Relaxed structures: P63/mmc Mg(0001) on C2/m TaSb2(10-1)

12 cells of Mg(0001) on 3 of TaSb2(10-1), with [1-210] along [101]; the film is strained by +1.2% and −0.6% in the plane and +0.0% along its normal. The learned potential PET-MAD placed the film on the substrate, for up to three pairs of terminations. DFT then relaxed up to 6 Å on each side of the interface, with the rest of the substrate held and the rest of the film rigid, and the same atoms of each slab alone.

The interface (Mg60Sb36Ta18), relaxed in r2SCAN+rVV10:
114
Lattice="0 9.3698 0 -11.0156 0 0 0 0 38.4" pbc="T T F"
Sb -9.179 2.496 7.52
Sb -5.508 2.496 7.52
Sb -1.836 2.496 7.52
Sb -9.177 6.29 8.017
Sb -5.505 6.29 8.017
Sb -1.834 6.29 8.017
Ta -7.346 4.343 8.947
Ta -3.674 4.343 8.947
Ta -0.002 4.343 8.947
Ta -7.343 1.392 9.499
Ta -3.672 1.392 9.499
Ta 0 1.392 9.499
Sb -9.175 8.525 9.797
Sb -5.503 8.525 9.797
Sb -1.832 8.525 9.797
Sb -9.18 3.136 10.819
Sb -5.509 3.136 10.819
Sb -1.837 3.136 10.819
Sb -7.345 5.812 11.386
Sb -3.673 5.812 11.386
Sb -0.001 5.812 11.386
Sb -11.014 0.313 12.117
Sb -7.343 0.313 12.117
Sb -3.671 0.313 12.117
Ta -9.18 7.598 12.707
Ta -5.508 7.598 12.707
Ta -1.836 7.598 12.707
Ta -9.183 4.597 13.372
Ta -5.511 4.591 13.373
Ta -1.836 4.595 13.372
Sb -7.351 2.496 13.904
Sb -3.67 2.497 13.903
Sb -0.005 2.499 13.9
Sb -7.346 6.419 14.652
Sb -3.674 6.417 14.652
Sb -0.005 6.412 14.672
Sb -9.207 9.04 15.248
Sb -1.814 9.047 15.239
Sb -5.514 9.09 15.219
Sb -9.198 3.645 16.194
Sb -1.819 3.641 16.211
Sb -5.509 3.676 16.219
Ta -7.361 1.497 16.536
Ta -3.663 1.489 16.53
Ta -0.004 1.471 16.524
Ta -7.344 7.91 17.146
Ta -3.679 7.921 17.131
Ta -0.018 7.861 17.257
Sb -5.508 5.994 18.019
Sb -9.123 5.914 18.055
Sb -1.945 5.92 18.092
Sb -9.193 0.384 18.417
Sb -1.838 0.404 18.424
Sb -5.509 0.451 18.402
Mg -0.252 2.73 20.221
Mg -0.133 5.951 20.34
Mg -3.116 7.539 20.329
Mg -5.778 2.784 20.369
Mg -2.962 4.342 20.427
Mg -8.393 7.551 20.387
Mg -8.482 4.351 20.475
Mg -0.168 8.986 20.627
Mg -3.119 1.355 20.727
Mg -5.75 5.834 20.784
Mg -8.461 1.348 20.876
Mg -5.795 8.951 20.962
Mg -10.315 4.324 23.006
Mg -2.03 5.922 22.981
Mg -10.387 1.248 23.141
Mg -1.994 2.817 23.091
Mg -4.735 4.304 23.119
Mg -7.593 5.916 23.098
Mg -10.309 7.437 23.05
Mg -2.088 9.033 23.09
Mg -4.826 1.253 23.202
Mg -7.508 2.856 23.16
Mg -4.76 7.412 23.175
Mg -7.64 9.05 23.215
Mg -8.499 1.227 25.676
Mg -2.991 1.227 25.676
Mg -5.745 2.789 25.676
Mg -0.237 2.789 25.676
Mg -8.499 4.35 25.676
Mg -2.991 4.35 25.676
Mg -5.745 5.912 25.676
Mg -0.237 5.912 25.676
Mg -8.499 7.474 25.676
Mg -2.991 7.474 25.676
Mg -5.745 9.035 25.676
Mg -0.237 9.035 25.676
Mg -10.32 1.224 28.269
Mg -4.812 1.224 28.269
Mg -7.566 2.785 28.269
Mg -2.058 2.785 28.269
Mg -10.32 4.347 28.269
Mg -4.812 4.347 28.269
Mg -7.566 5.909 28.269
Mg -2.058 5.909 28.269
Mg -10.32 7.47 28.269
Mg -4.812 7.47 28.269
Mg -7.566 9.032 28.269
Mg -2.058 9.032 28.269
Mg -8.499 1.227 30.882
Mg -2.992 1.227 30.882
Mg -5.745 2.789 30.882
Mg -0.238 2.789 30.882
Mg -8.499 4.351 30.882
Mg -2.992 4.351 30.882
Mg -5.745 5.912 30.882
Mg -0.238 5.912 30.882
Mg -8.499 7.474 30.882
Mg -2.992 7.474 30.882
Mg -5.745 9.035 30.882
Mg -0.238 9.035 30.882

The strained slab of P63/mmc Mg(0001) alone (Mg60), relaxed in r2SCAN+rVV10:
60
Lattice="0 9.3698 0 -11.0156 0 0 0 0 24" pbc="T T F"
Mg -8.528 1.234 6.802
Mg -3.02 1.236 6.798
Mg -5.773 2.799 6.798
Mg -0.265 2.796 6.799
Mg -8.527 4.359 6.796
Mg -3.019 4.359 6.798
Mg -5.774 5.92 6.795
Mg -0.265 5.92 6.799
Mg -8.527 7.481 6.798
Mg -3.02 7.482 6.798
Mg -5.772 9.045 6.803
Mg -0.265 9.044 6.798
Mg -10.336 1.232 9.412
Mg -4.829 1.233 9.412
Mg -7.583 2.793 9.409
Mg -2.075 2.794 9.411
Mg -10.335 4.356 9.412
Mg -4.828 4.357 9.411
Mg -7.581 5.916 9.41
Mg -2.074 5.917 9.412
Mg -10.336 7.479 9.411
Mg -4.829 7.48 9.41
Mg -7.582 9.04 9.411
Mg -2.075 9.04 9.411
Mg -8.528 1.234 11.999
Mg -3.02 1.234 11.999
Mg -5.774 2.796 11.999
Mg -0.266 2.796 11.999
Mg -8.528 4.357 11.999
Mg -3.02 4.357 11.999
Mg -5.774 5.919 11.999
Mg -0.266 5.919 11.999
Mg -8.528 7.481 11.999
Mg -3.02 7.481 11.999
Mg -5.774 9.042 11.999
Mg -0.266 9.042 11.999
Mg -10.348 1.23 14.592
Mg -4.841 1.23 14.592
Mg -7.595 2.792 14.592
Mg -2.087 2.792 14.592
Mg -10.348 4.354 14.592
Mg -4.841 4.354 14.592
Mg -7.595 5.915 14.592
Mg -2.087 5.915 14.592
Mg -10.348 7.477 14.592
Mg -4.841 7.477 14.592
Mg -7.595 9.039 14.592
Mg -2.087 9.039 14.592
Mg -8.528 1.234 17.205
Mg -3.02 1.234 17.205
Mg -5.774 2.796 17.205
Mg -0.267 2.796 17.205
Mg -8.528 4.357 17.205
Mg -3.02 4.357 17.205
Mg -5.774 5.919 17.205
Mg -0.267 5.919 17.205
Mg -8.528 7.481 17.205
Mg -3.02 7.481 17.205
Mg -5.774 9.042 17.205
Mg -0.267 9.042 17.205
